Relaxed point defects in AgZnGaTe3 (Cm)

Each is one defect in a periodic cell, named by the atoms that it adds and removes. Nearby atoms may have rearranged, and its site needn't be the most stable one. Unless it was free, the lattice is the bulk crystal's, which may come from another functional.

One Te vacancy (Ag8Ga8Te23Zn8, charge +2), relaxed in r2SCAN+rVV10:
47
Lattice="2.6803 8.6508 -5.662 2.6803 -8.6508 -5.662 -11.7948 0 -5.6093" pbc="T T T"
Te -5.169 -0.004 -14.434
Ga -5.9 -2.223 -13.091
Ga -5.899 2.212 -13.091
Ag -9.1 -4.322 -11.265
Ag 5.342 0 -11.281
Ag -9.094 4.323 -11.264
Ag -9.128 -0.001 -11.213
Ag -2.039 -2.53 -10.971
Ag -2.038 2.531 -10.97
Te -4.578 -6.461 -10.836
Te -4.677 -2.151 -10.787
Te -4.675 2.144 -10.788
Te -4.579 6.45 -10.845
Te 2.611 -0.001 -10.719
Zn -5.245 -4.33 -9.424
Zn 2.069 -2.246 -9.403
Zn -5.204 -0.003 -9.363
Zn 2.071 2.243 -9.402
Zn -5.244 4.324 -9.427
Te -0.526 -6.45 -8.938
Te -7.808 -4.333 -8.859
Te -7.806 4.325 -8.858
Te -0.534 6.449 -8.936
Te -0.509 -2.157 -8.809
Te -7.791 -0.002 -8.839
Te -0.508 2.155 -8.808
Ga -8.565 -2.174 -7.472
Ga -8.559 2.166 -7.467
Ga -1.282 -4.326 -7.418
Ga -1.331 -0.001 -7.42
Ga -1.283 4.323 -7.414
Te -3.855 -4.462 -7.217
Te 3.349 -2.144 -7.166
Te 3.35 2.143 -7.164
Te -3.856 4.463 -7.219
Te -3.887 0.001 -7.132
Ag -4.543 -2.251 -5.716
Ag -4.545 2.254 -5.714
Te 0.002 -4.329 -5.167
Te -0.031 -0.003 -5.164
Te 0.006 4.328 -5.167
Zn -8.266 -0.008 -4.297
Zn -0.579 -2.169 -3.791
Zn -0.567 2.166 -3.792
Ga -3.255 0 -1.874
Te 0.674 -2.157 -1.516
Te 0.679 2.157 -1.514

One Te vacancy (Ag8Ga8Te23Zn8, charge +1, atomic moments summing to 0.7 μB), relaxed in r2SCAN+rVV10:
47
Lattice="2.6803 8.6508 -5.662 2.6803 -8.6508 -5.662 -11.7948 0 -5.6093" pbc="T T T"
Te -5.286 -0.002 -14.525
Ga -5.918 -2.198 -13.073
Ga -5.915 2.192 -13.07
Ag 5.059 0.005 -11.357
Ag -9.081 -4.372 -11.237
Ag -9.074 4.375 -11.236
Ag -2.014 -2.545 -10.95
Ag -2.009 2.54 -10.948
Te -4.589 -6.475 -10.822
Te -4.659 -2.146 -10.784
Te 2.287 0.001 -10.755
Te -4.654 2.135 -10.783
Te -4.593 6.462 -10.832
Zn -5.244 -4.331 -9.411
Zn 2.104 -2.199 -9.381
Zn 2.105 2.201 -9.381
Zn -5.245 4.321 -9.412
Zn -5.2 -0.005 -9.348
Te -0.563 -6.428 -8.935
Te -7.797 -0.002 -8.852
Te -0.567 6.425 -8.936
Te -7.811 -4.339 -8.826
Te -0.497 -2.156 -8.778
Te -0.494 2.155 -8.775
Te -7.811 4.327 -8.822
Ga -1.258 -4.357 -7.456
Ga -8.58 -2.155 -7.46
Ga -1.258 4.356 -7.453
Ga -1.314 -0.001 -7.413
Ga -8.576 2.144 -7.45
Te -3.843 -4.463 -7.218
Te -3.844 4.459 -7.219
Te 3.338 -2.169 -7.115
Te -3.88 -0.002 -7.126
Te 3.34 2.17 -7.114
Ag -4.547 -2.263 -5.714
Ag -4.545 2.258 -5.712
Ag 2.604 0 -5.609
Te 0.014 -4.378 -5.186
Te 0.019 4.382 -5.186
Te -0.084 -0.001 -5.122
Zn -8.319 -0.008 -4.287
Zn -0.67 -2.261 -3.837
Zn -0.666 2.262 -3.839
Ga -2.29 -0.002 -1.962
Te 0.656 -2.147 -1.553
Te 0.659 2.153 -1.556

One Zn vacancy (Ag8Ga8Te24Zn7, charge -1, atomic moments summing to 0.7 μB), relaxed in r2SCAN+rVV10:
47
Lattice="2.6803 8.6508 -5.662 2.6803 -8.6508 -5.662 -11.7948 0 -5.6093" pbc="T T T"
Ag -6.344 0.005 -16.765
Te -4.88 -0.003 -14.445
Ga -5.849 -2.078 -13.13
Te -1.287 0.008 -13.125
Ga -5.849 2.072 -13.134
Ga 1.275 0.004 -13.05
Ag -1.86 -2.002 -11.347
Ag -1.859 2.011 -11.342
Ag -9.119 -4.364 -11.232
Ag -9.116 0.004 -11.23
Ag -9.117 4.369 -11.234
Te -4.588 -2.172 -10.803
Te 2.694 0.005 -10.826
Te -4.59 2.171 -10.805
Te -4.683 -6.645 -10.733
Te -4.683 6.643 -10.734
Zn -5.152 -4.405 -9.495
Zn -5.153 4.404 -9.495
Zn 2.071 -2.144 -9.42
Zn -5.186 0 -9.41
Zn 2.069 2.154 -9.421
Te -0.561 -6.494 -8.867
Te -0.557 -2.149 -8.893
Te -0.558 2.158 -8.888
Te -0.564 6.506 -8.869
Te -7.76 -4.36 -8.836
Te -7.773 -0.002 -8.827
Te -7.76 4.357 -8.836
Ga -1.321 -4.329 -7.47
Ga -1.323 0.002 -7.452
Ga -1.322 4.34 -7.468
Ga -8.473 -2.21 -7.39
Ga -8.471 2.204 -7.389
Te -3.904 -4.355 -7.16
Te 3.373 -2.178 -7.163
Te 3.374 2.183 -7.166
Te -3.905 4.364 -7.16
Te -11.073 -2.127 -7.125
Te -3.892 0.007 -7.121
Te -11.072 2.133 -7.125
Ag -4.69 -2.194 -5.599
Ag -4.691 2.206 -5.595
Te -0.046 -4.315 -5.169
Te -0.046 0.004 -5.164
Te -0.045 4.325 -5.168
Zn -0.634 -2.16 -3.736
Zn -0.632 2.169 -3.738

One Ga vacancy (Ag8Ga7Te24Zn8, charge -3), relaxed in r2SCAN+rVV10:
47
Lattice="2.6803 8.6508 -5.662 2.6803 -8.6508 -5.662 -11.7948 0 -5.6093" pbc="T T T"
Zn -2.48 -0.01 -14.809
Te -5.141 -0.002 -14.531
Ga -5.887 -2.139 -13.08
Ga -5.888 2.136 -13.08
Te -0.886 -0.001 -12.87
Ag -1.868 -2.008 -11.335
Ag -1.875 2.01 -11.345
Ag -9.12 -4.383 -11.231
Ag 5.156 0.005 -11.25
Ag -9.124 4.39 -11.235
Te 2.445 -0.002 -11.045
Te -4.588 -6.539 -10.779
Te -4.584 -2.175 -10.8
Te -4.588 2.167 -10.797
Te -4.586 6.532 -10.783
Zn 2.107 -2.008 -9.502
Zn 2.107 2.001 -9.498
Zn -5.134 -4.361 -9.381
Zn -5.157 -0.006 -9.384
Zn -5.137 4.358 -9.382
Te -0.533 -2.159 -8.883
Te -0.533 2.155 -8.889
Te -0.549 -6.58 -8.776
Te -7.763 -4.343 -8.821
Te -7.773 -0.002 -8.824
Te -7.765 4.341 -8.823
Te -0.551 6.578 -8.775
Ga -1.245 -4.394 -7.563
Ga -1.247 4.388 -7.568
Ga -1.287 0 -7.491
Ga -8.575 -2.176 -7.387
Ga -8.57 2.172 -7.386
Te 3.342 -2.187 -7.173
Te 3.342 2.19 -7.171
Te -3.83 -4.339 -7.139
Te -3.862 0.002 -7.127
Te -3.832 4.34 -7.14
Ag 2.638 0.002 -5.623
Ag -4.498 -2.199 -5.524
Ag -4.5 2.205 -5.521
Te -0.046 -4.383 -5.196
Te -0.088 -0.005 -5.157
Te -0.052 4.373 -5.198
Zn -0.763 -2.261 -3.832
Zn -0.758 2.249 -3.83
Te 0.651 -2.114 -1.568
Te 0.655 2.121 -1.567

One Ga vacancy (Ag8Ga7Te24Zn8, charge -2, atomic moments summing to 0.7 μB), relaxed in r2SCAN+rVV10:
47
Lattice="2.6803 8.6508 -5.662 2.6803 -8.6508 -5.662 -11.7948 0 -5.6093" pbc="T T T"
Zn -2.482 -0.019 -14.856
Te -5.134 -0.003 -14.518
Ga -5.894 -2.146 -13.083
Ga -5.893 2.14 -13.082
Te -0.838 0.01 -12.914
Ag -1.88 -1.962 -11.344
Ag -1.878 1.979 -11.331
Ag -9.12 -4.378 -11.233
Ag 5.18 0.002 -11.247
Ag -9.119 4.383 -11.235
Te 2.468 0.001 -11.034
Te -4.584 -6.537 -10.783
Te -4.59 -2.177 -10.793
Te -4.593 2.159 -10.789
Te -4.581 6.518 -10.791
Zn 2.115 -2.005 -9.495
Zn 2.113 2.005 -9.493
Zn -5.158 -4.369 -9.387
Zn -5.176 -0.013 -9.379
Zn -5.157 4.358 -9.383
Te -0.541 -2.149 -8.88
Te -0.54 2.156 -8.872
Te -0.551 -6.568 -8.797
Te -7.774 -4.337 -8.819
Te -7.785 -0.005 -8.826
Te -7.776 4.331 -8.82
Te -0.564 6.572 -8.793
Ga -1.217 -4.394 -7.55
Ga -1.294 0 -7.466
Ga -1.226 4.398 -7.542
Ga -8.587 -2.172 -7.394
Ga -8.582 2.162 -7.392
Te 3.34 -2.184 -7.169
Te 3.341 2.187 -7.169
Te -3.827 -4.412 -7.143
Te -3.876 -0.003 -7.122
Te -3.833 4.408 -7.136
Ag 2.639 0.001 -5.625
Ag -4.494 -2.234 -5.549
Ag -4.499 2.226 -5.547
Te -0.046 -4.372 -5.18
Te -0.079 -0.001 -5.151
Te -0.043 4.374 -5.18
Zn -0.754 -2.24 -3.828
Zn -0.744 2.241 -3.826
Te 0.642 -2.118 -1.56
Te 0.648 2.121 -1.558

One interstitial Te atom (Ag8Ga8Te25Zn8, charge -2), loosely relaxed in r2SCAN+rVV10:
49
Lattice="2.6803 8.6508 -5.662 2.6803 -8.6508 -5.662 -11.7948 0 -5.6093" pbc="T T T"
Ag -6.429 0.138 -16.641
Zn -2.827 -0.274 -14.575
Te -5.415 -0.52 -14.157
Ga -5.552 2.291 -13.399
Ga -6.039 -2.635 -12.96
Ga 1.391 -0.024 -13.043
Te -8.183 2.153 -12.853
Te -1.15 -0.078 -12.601
Ag -8.989 -0.003 -11.359
Ag -1.921 -2.315 -11.189
Ag -1.892 2.15 -11.177
Ag -9.135 -4.485 -10.961
Te -4.61 2.229 -10.881
Te -4.635 -2.256 -10.753
Te 2.625 0.001 -10.738
Te -4.651 6.664 -10.675
Te -6.331 -6.572 -9.577
Zn -5.225 0.03 -9.582
Zn -5.229 4.364 -9.45
Zn 2.131 -2.235 -9.415
Zn 2.065 2.137 -9.29
Zn -5.214 -4.277 -9.195
Te -7.859 4.272 -9.086
Te -7.797 0.095 -8.865
Te -0.48 -2.242 -8.847
Te -0.513 2.151 -8.81
Te -0.437 -6.506 -8.745
Te -7.879 -3.731 -8.614
Ga -1.257 -0.054 -7.479
Ga -8.341 2.243 -7.484
Ga -1.282 4.389 -7.521
Ga -1.287 -4.326 -7.376
Te -3.813 -0.153 -7.329
Ga -8.728 -1.791 -7.241
Te -3.823 4.276 -7.202
Te 3.197 -2.385 -7.064
Te -10.964 2.171 -7.089
Te -3.833 -4.312 -6.996
Ag 2.649 4.314 -5.909
Ag -3.864 1.956 -5.675
Te -6.544 2.612 -5.71
Ag -4.648 -2.087 -5.536
Te 0.061 0.027 -5.215
Te -0.018 4.297 -5.212
Te -0.063 -4.369 -5.067
Zn -0.54 -2.101 -3.806
Zn -0.488 2.156 -3.708
Te -3.153 -2.079 -3.23
Te 0.506 -1.949 -1.449

One interstitial Te atom (Ag8Ga8Te25Zn8, charge -1, atomic moments summing to 0.6 μB), loosely relaxed in r2SCAN+rVV10:
49
Lattice="2.6803 8.6508 -5.662 2.6803 -8.6508 -5.662 -11.7948 0 -5.6093" pbc="T T T"
Ag -6.443 0.123 -16.71
Zn -2.655 -0.261 -14.636
Te -5.281 -0.434 -14.269
Ga -5.573 2.176 -13.339
Ga 1.394 -0.031 -13.012
Ga -6.003 -2.513 -12.948
Te -8.207 2.135 -12.824
Te -1.138 -0.124 -12.561
Ag -1.899 2.105 -11.177
Ag -9.143 -4.432 -11.071
Ag -1.911 -2.354 -11.135
Te -4.605 2.199 -10.849
Te -4.626 -2.263 -10.714
Te 2.639 0.007 -10.721
Te -4.595 6.633 -10.733
Te -6.026 -6.523 -9.656
Zn -5.199 0.014 -9.532
Zn -5.22 4.372 -9.475
Zn 2.129 -2.23 -9.431
Zn 2.066 2.137 -9.282
Te -7.858 4.373 -9.119
Zn -5.373 -4.067 -8.953
Te -7.8 0.021 -8.942
Te -0.47 -2.239 -8.815
Te -0.516 2.138 -8.813
Te -0.479 6.528 -8.809
Te -0.476 -6.511 -8.734
Te -7.984 -3.87 -8.631
Ga -8.407 2.227 -7.688
Ga -1.269 -0.051 -7.47
Ga -1.279 4.329 -7.476
Ga -1.289 -4.326 -7.369
Ga -8.719 -1.834 -7.263
Te -3.823 -0.127 -7.281
Te -3.833 4.295 -7.219
Te 3.239 -2.321 -7.101
Te -10.959 2.17 -7.086
Te -3.821 -4.304 -6.905
Te -6.647 2.644 -5.866
Ag 2.624 4.316 -5.918
Ag 2.701 0 -5.755
Ag -3.978 1.988 -5.629
Ag -4.57 -2.068 -5.478
Te -0.001 0.021 -5.188
Te -0.024 4.275 -5.178
Te -0.054 -4.38 -5.07
Zn -0.566 -2.128 -3.812
Zn -0.536 2.144 -3.674
Te 0.522 -1.969 -1.47

One interstitial Ga atom (Ag8Ga9Te24Zn8, charge +3), loosely relaxed in r2SCAN+rVV10:
49
Lattice="2.6803 8.6508 -5.662 2.6803 -8.6508 -5.662 -11.7948 0 -5.6093" pbc="T T T"
Te -5.127 0.009 -14.517
Ga -5.893 -2.192 -13.13
Ga 1.423 0.003 -13.116
Ga -6.002 2.167 -13.095
Te -1.199 -0.107 -12.833
Ag -1.885 -2.257 -11.221
Ag -1.938 2.17 -11.193
Te -4.589 -2.104 -10.869
Te -4.597 6.434 -10.861
Te 2.633 -0.025 -10.812
Te -4.691 2.165 -10.795
Zn -5.147 -4.224 -9.526
Zn 2.021 2.161 -9.507
Zn 2.053 -2.198 -9.427
Zn -5.235 -0.028 -9.407
Zn -5.233 4.352 -9.393
Te -0.561 -6.497 -8.868
Te -7.792 -4.325 -8.85
Te -0.537 -2.182 -8.866
Te -7.817 0.01 -8.873
Te -0.553 2.153 -8.864
Te -7.813 4.32 -8.877
Te -0.535 6.492 -8.859
Ga -5.604 -6.478 -7.921
Ga -1.252 -4.341 -7.461
Ga -8.575 -2.13 -7.466
Ga -1.321 -0.035 -7.479
Ga -8.617 2.169 -7.485
Ga -1.314 4.336 -7.478
Te -3.874 -4.206 -7.174
Te 3.355 -2.166 -7.168
Te -3.891 0 -7.184
Te 3.247 2.152 -7.209
Te -3.884 4.32 -7.176
Ag 2.643 -8.616 -5.668
Ag 2.674 -4.375 -5.656
Ag 2.639 4.31 -5.651
Ag 2.63 0.001 -5.643
Ag -4.532 2.158 -5.623
Ag -4.571 -2.066 -5.549
Te -0.028 -4.319 -5.16
Te -0.069 -0.014 -5.197
Te -7.256 2.165 -5.217
Te -0.062 4.323 -5.196
Zn -7.832 -0.09 -3.862
Zn -0.662 2.157 -3.857
Zn -0.626 -2.155 -3.776
Te 0.624 2.16 -1.593
Te 0.671 -2.168 -1.515

Te in place of one Ag atom (Ag7Ga8Te25Zn8, charge +3), loosely relaxed in r2SCAN+rVV10:
48
Lattice="2.6803 8.6508 -5.662 2.6803 -8.6508 -5.662 -11.7948 0 -5.6093" pbc="T T T"
Te -5.059 0.014 -14.264
Ga 1.355 -0.001 -13.155
Ga -5.884 -2.218 -13.009
Ga -5.885 2.237 -12.994
Te -1.205 0 -12.831
Ag -1.898 -2.118 -11.251
Ag -9.104 0.006 -11.269
Ag -1.899 2.119 -11.253
Ag -9.159 -4.31 -11.137
Ag -9.156 4.312 -11.132
Te -4.581 -6.487 -10.784
Te -4.584 -2.171 -10.754
Te -4.586 6.499 -10.785
Te 2.441 -0.019 -10.732
Te -4.584 2.173 -10.738
Zn -5.161 -4.337 -9.392
Zn 2.027 -2.256 -9.366
Zn -5.166 -0.006 -9.383
Zn 2.035 2.23 -9.378
Zn -5.139 4.348 -9.384
Te -0.576 -6.493 -8.872
Te -0.564 -2.159 -8.86
Te -7.78 0.006 -8.87
Te -0.556 2.156 -8.864
Te -0.578 6.492 -8.876
Te -7.749 -4.334 -8.81
Te -7.734 4.347 -8.811
Ga -1.326 -4.331 -7.48
Ga -1.328 0 -7.456
Ga -1.319 4.329 -7.482
Ga -8.403 -2.145 -7.441
Ga -8.398 2.16 -7.441
Te -3.88 -4.375 -7.141
Te 3.345 -2.201 -7.133
Te -3.881 0.001 -7.132
Te 3.345 2.209 -7.135
Te -3.869 4.376 -7.132
Ag -4.565 -2.187 -5.638
Ag -4.559 2.189 -5.634
Te -0.069 -4.34 -5.185
Te -0.012 -0.007 -5.192
Te -0.066 4.329 -5.186
Zn -0.746 -2.152 -3.92
Zn -0.751 2.139 -3.932
Zn -7.858 0.005 -3.767
Te 0.736 -2.389 -1.685
Te 0.739 2.404 -1.7
Te 0.158 0.014 -0.374

Te in place of one Ag atom (Ag7Ga8Te25Zn8, charge +1), loosely relaxed in r2SCAN+rVV10:
48
Lattice="2.6803 8.6508 -5.662 2.6803 -8.6508 -5.662 -11.7948 0 -5.6093" pbc="T T T"
Te -5.015 -0.052 -14.269
Ga -5.901 -2.339 -13.05
Ga -5.872 2.2 -13.012
Te -1.216 0.007 -12.905
Ag -1.873 -2.095 -11.253
Ag -1.884 2.118 -11.258
Ag -9.057 4.531 -11.343
Ag -9.109 -4.267 -11.231
Ag -9.126 0.064 -11.226
Te -4.568 6.419 -10.875
Te -4.578 -2.205 -10.806
Te 4.971 0.68 -10.813
Te -4.575 2.169 -10.752
Te 2.166 -0.024 -10.691
Zn -5.134 -4.375 -9.424
Zn 2.031 -2.361 -9.377
Zn -5.142 -0.028 -9.423
Zn -5.166 4.34 -9.377
Zn 1.986 2.283 -9.325
Te -0.515 -6.494 -8.883
Te -7.723 -4.42 -8.881
Te -0.56 -2.202 -8.856
Te -7.716 -0.089 -8.888
Te -7.787 4.264 -8.897
Te -0.49 6.46 -8.883
Te -0.606 2.204 -8.836
Ga -1.335 8.62 -7.589
Ga -1.333 -4.353 -7.457
Ga -8.514 -2.271 -7.516
Ga -1.315 -0.008 -7.469
Ga -8.442 2.054 -7.507
Ga -1.361 4.362 -7.451
Te -3.88 -4.376 -7.157
Te 3.352 -2.106 -7.171
Te -11.012 -1.971 -7.181
Te -3.867 -0.038 -7.163
Te 3.359 2.231 -7.13
Te -3.905 4.365 -7.113
Ag -4.526 -2.201 -5.606
Ag -4.514 2.141 -5.633
Te -0.023 -4.359 -5.193
Te -0.033 -0.067 -5.206
Te -7.239 2.137 -5.2
Te 0.02 4.283 -5.219
Zn -7.782 -0.057 -3.896
Zn -0.644 2.098 -3.906
Zn -0.546 -2.228 -3.761
Te 0.766 2.316 -1.692

Te in place of one Ag atom (Ag7Ga8Te25Zn8, charge +2, atomic moments summing to 0.6 μB), loosely relaxed in r2SCAN+rVV10:
48
Lattice="2.6803 8.6508 -5.662 2.6803 -8.6508 -5.662 -11.7948 0 -5.6093" pbc="T T T"
Zn -2.582 0.007 -15.05
Te -5.139 0.011 -14.288
Ga 1.346 -0.001 -13.068
Ga -5.875 -2.181 -12.969
Ga -5.877 2.194 -12.962
Te -1.222 0.003 -12.824
Ag -9.109 0.004 -11.275
Ag -1.902 -2.115 -11.239
Ag -1.898 2.119 -11.236
Ag -9.16 -4.35 -11.127
Ag -9.161 4.359 -11.125
Te -4.601 -6.511 -10.789
Te -4.607 6.52 -10.785
Te -4.585 -2.181 -10.719
Te 2.52 -0.01 -10.711
Te -4.582 2.186 -10.716
Zn -5.129 -4.361 -9.376
Zn 2.013 -2.211 -9.362
Zn -5.164 0.002 -9.375
Zn 2.018 2.194 -9.366
Zn -5.126 4.364 -9.374
Te -0.58 -6.513 -8.852
Te -7.777 0.004 -8.867
Te -0.582 6.511 -8.856
Te -7.717 -4.395 -8.814
Te -0.571 -2.17 -8.85
Te -0.565 2.166 -8.848
Te -7.715 4.403 -8.814
Ga -1.345 -4.341 -7.487
Ga -8.383 -2.193 -7.47
Ga -1.338 -0.002 -7.467
Ga -8.384 2.2 -7.47
Ga -1.34 4.339 -7.489
Te -3.888 -4.362 -7.107
Te 3.34 -2.223 -7.117
Te -3.884 0.001 -7.122
Te 3.339 2.231 -7.116
Te -3.883 4.364 -7.106
Te -11.422 0.006 -6.164
Ag -4.58 -2.167 -5.605
Ag -4.573 2.171 -5.601
Te -0.078 -4.375 -5.202
Te -0.027 -0.005 -5.202
Te -0.078 4.366 -5.203
Zn -0.767 -2.178 -3.974
Zn -0.767 2.169 -3.974
Te 0.761 -2.437 -1.778
Te 0.76 2.447 -1.781

Ag in place of one Te atom (Ag9Ga8Te23Zn8, charge +1), relaxed in r2SCAN+rVV10:
48
Lattice="2.6803 8.6508 -5.662 2.6803 -8.6508 -5.662 -11.7948 0 -5.6093" pbc="T T T"
Te -5.094 0.008 -14.502
Ga -5.875 -2.157 -13.107
Ga 0.921 0.051 -13.138
Ga -5.869 2.179 -13.114
Ag -9.099 0.006 -11.256
Ag 5.305 0.007 -11.338
Ag -9.089 -4.268 -11.218
Ag -9.138 4.285 -11.214
Ag -1.95 -2.382 -11.06
Te 2.544 0.01 -10.965
Ag -1.963 2.449 -11.026
Te -4.54 -6.445 -10.812
Te -4.622 -2.141 -10.805
Te -4.622 2.105 -10.812
Te -4.518 6.448 -10.826
Zn 2.109 -2.104 -9.507
Zn 2.133 2.112 -9.492
Zn -5.227 4.281 -9.465
Zn -5.182 -4.312 -9.395
Zn -5.188 -0.019 -9.347
Te -0.561 -6.518 -8.854
Te -7.758 -4.302 -8.819
Te -0.477 -2.143 -8.815
Te -7.787 0.009 -8.841
Te -0.458 2.125 -8.826
Te -7.778 4.319 -8.826
Te -0.456 6.518 -8.848
Ag -3.714 7.229 -7.946
Ga -1.242 -4.356 -7.474
Ga -1.158 4.354 -7.502
Ga -8.582 -2.133 -7.445
Ga -1.295 0 -7.414
Ga -8.56 2.15 -7.424
Te -3.82 -4.41 -7.184
Te 3.368 -2.141 -7.224
Te 3.376 2.163 -7.208
Te -3.794 4.427 -7.247
Te -3.866 0.04 -7.111
Ag -4.44 -2.216 -5.605
Ag -4.501 2.267 -5.611
Te -0.002 -4.339 -5.176
Te -0.004 0.001 -5.144
Te -0.053 4.306 -5.14
Zn -7.941 0.032 -3.936
Zn -0.573 -2.183 -3.787
Zn -0.637 2.135 -3.734
Te 0.671 -2.19 -1.487
Te 0.684 2.195 -1.484

Ag in place of one Te atom (Ag9Ga8Te23Zn8, charge -3), loosely relaxed in r2SCAN+rVV10:
48
Lattice="2.6803 8.6508 -5.662 2.6803 -8.6508 -5.662 -11.7948 0 -5.6093" pbc="T T T"
Ag -5.816 -0.02 -15.461
Ga -5.969 -1.932 -13.675
Ga -6.012 1.945 -13.732
Ag -4.254 0.05 -13.163
Te -1.393 0.002 -13.03
Ga 1.3 0.003 -12.627
Ag -1.982 -2.134 -11.333
Ag -1.997 2.138 -11.338
Te -4.739 -2.153 -10.987
Te -4.754 2.135 -10.995
Te -4.627 -6.483 -10.843
Te -4.625 6.465 -10.847
Te 3.248 -0.001 -10.66
Zn -5.217 -4.269 -9.469
Zn -5.137 -0.006 -9.501
Zn -5.223 4.259 -9.471
Zn 2.145 -2.039 -9.377
Zn 2.136 2.038 -9.373
Te -0.536 2.112 -8.951
Te -7.799 -4.248 -8.854
Te -0.526 -2.116 -8.944
Te -7.769 0.002 -8.871
Te -7.805 4.257 -8.866
Te -0.531 -6.511 -8.787
Te -0.528 6.51 -8.779
Ga -1.263 -4.308 -7.488
Ga -8.57 -2.144 -7.489
Ga -1.323 -0.002 -7.471
Ga -8.561 2.153 -7.491
Ga -1.269 4.3 -7.491
Te -3.86 -4.303 -7.208
Te -3.9 -0.004 -7.174
Te -3.865 4.302 -7.211
Te 3.36 -2.266 -7.11
Te 3.35 2.278 -7.102
Te -11.095 -1.926 -6.993
Te -11.086 1.945 -6.988
Ag 2.656 -0.001 -5.704
Ag 2.64 4.494 -5.65
Ag 2.654 -4.47 -5.644
Ag -4.543 2.174 -5.55
Ag -4.536 -2.177 -5.539
Te -0.067 0 -5.156
Te -0.067 -4.345 -5.128
Te -0.075 4.338 -5.129
Zn -8.199 -0.014 -3.952
Zn -0.619 -2.178 -3.662
Zn -0.618 2.175 -3.65

Ag in place of one Te atom (Ag9Ga8Te23Zn8, charge -2, atomic moments summing to 0.6 μB), relaxed in r2SCAN+rVV10:
48
Lattice="2.6803 8.6508 -5.662 2.6803 -8.6508 -5.662 -11.7948 0 -5.6093" pbc="T T T"
Ag -5.989 -0.034 -15.516
Ga -6.028 1.974 -13.812
Ga -5.824 -1.938 -13.65
Ag -4.212 0.149 -13.36
Te -1.207 -0.024 -12.871
Ga 1.46 0.009 -12.923
Te -8.353 -2.219 -12.789
Ag -1.991 -2.182 -11.283
Ag -2.063 2.125 -11.318
Te -4.726 -2.171 -10.99
Te -4.798 2.086 -11.044
Te -4.629 -6.447 -10.807
Te -4.604 6.407 -10.826
Te 2.971 0.014 -10.704
Zn -5.158 -0.03 -9.519
Zn -5.23 4.186 -9.47
Zn -5.246 -4.227 -9.429
Zn 2.073 -2.088 -9.363
Zn 2.03 2.106 -9.361
Te -7.836 -4.195 -8.858
Te -0.565 -2.133 -8.894
Te -0.608 2.132 -8.925
Te -7.804 4.218 -8.857
Te -0.513 -6.471 -8.81
Te -7.786 0.001 -8.848
Te -0.517 6.478 -8.809
Ga -8.587 2.134 -7.451
Ga -1.298 -4.288 -7.422
Ga -8.596 -2.119 -7.446
Ga -1.347 0.002 -7.438
Ga -1.313 4.286 -7.44
Te -3.888 -4.339 -7.176
Te -3.924 -0.004 -7.179
Te -3.898 4.298 -7.2
Te 3.345 2.255 -7.146
Te -11.116 1.962 -6.954
Te -11.119 -1.915 -6.93
Ag 2.664 -4.386 -5.691
Ag 2.683 -0.014 -5.71
Ag 2.648 4.447 -5.659
Ag -4.533 -2.181 -5.566
Ag -4.564 2.165 -5.55
Te -0.05 -4.324 -5.102
Te -0.039 0.004 -5.15
Te -0.068 4.335 -5.119
Zn -7.764 -0.035 -3.882
Zn -0.578 -2.147 -3.636
Zn -0.567 2.162 -3.647

Ag in place of one Te atom (Ag9Ga8Te23Zn8, charge -4, atomic moments summing to 0.6 μB), relaxed in r2SCAN+rVV10:
48
Lattice="2.6803 8.6508 -5.662 2.6803 -8.6508 -5.662 -11.7948 0 -5.6093" pbc="T T T"
Ag -5.764 -0.009 -15.449
Ga -6.003 1.872 -13.568
Ga -5.965 -1.861 -13.522
Ag -4.229 0.034 -13.15
Te -1.465 0.001 -13.174
Ga 1.231 -0.001 -12.539
Ag -2 -2.043 -11.35
Ag -2.012 2.033 -11.34
Ag -9.118 -4.526 -11.246
Te -4.734 -2.201 -10.872
Te -4.75 2.184 -10.889
Te 3.335 0.001 -10.63
Zn -5.147 -0.004 -9.479
Zn -5.21 -4.325 -9.408
Zn 2.175 -2.018 -9.373
Zn 2.17 2.02 -9.371
Zn -5.231 4.314 -9.426
Te -0.516 -2.103 -8.962
Te -0.521 2.104 -8.962
Te -7.766 0.003 -8.862
Te -0.526 -6.527 -8.799
Te -7.807 -4.337 -8.834
Te -7.819 4.348 -8.844
Te -0.522 6.528 -8.798
Ga -1.246 -4.326 -7.527
Ga -8.55 -2.191 -7.513
Ga -1.31 -0.001 -7.484
Ga -8.547 2.201 -7.516
Ga -1.261 4.326 -7.534
Te -3.83 -4.367 -7.165
Te -3.88 0.002 -7.163
Te -3.846 4.352 -7.18
Te 3.326 -2.281 -7.076
Te -11.089 -1.931 -7.082
Te -11.087 1.952 -7.085
Te 3.313 2.289 -7.069
Ag 2.642 -0.002 -5.683
Ag -4.513 -2.196 -5.569
Ag -4.53 2.195 -5.563
Ag 2.66 4.545 -5.646
Te -0.055 -4.375 -5.163
Te -7.275 -2.19 -5.219
Te -0.087 0 -5.163
Te -7.287 2.174 -5.211
Te -0.067 4.375 -5.169
Zn -8.467 -0.018 -4.159
Zn -0.618 -2.219 -3.711
Zn -0.622 2.22 -3.712
